Relaxed crystal structures

Sr3PbTe4 (P4/mmm), relaxed in r2SCAN+rVV10:
{"group": "P4/mmm", "cell": {"a": 4.681, "c": 13.278}, "sites": [["Sr", "1a", 0, 0, 0], ["Sr", "2h", 0.5, 0.5, 0.2517], ["Pb", "1b", 0, 0, 0.5], ["Te", "1c", 0.5, 0.5, 0], ["Te", "1d", 0.5, 0.5, 0.5], ["Te", "2g", 0, 0, 0.2523]]}

SrPb4S5 (R-3m), relaxed in r2SCAN+rVV10:
{"group": "R-3m", "cell": {"a": 4.215, "c": 51.664}, "sites": [["Sr", "3a", 0, 0, 0], ["Pb", "6c", 0, 0, 0.1998], ["Pb", "6c", 0, 0, 0.4006], ["S", "6c", 0, 0, 0.1004], ["S", "6c", 0, 0, 0.3], ["S", "3b", 0, 0, 0.5]]}
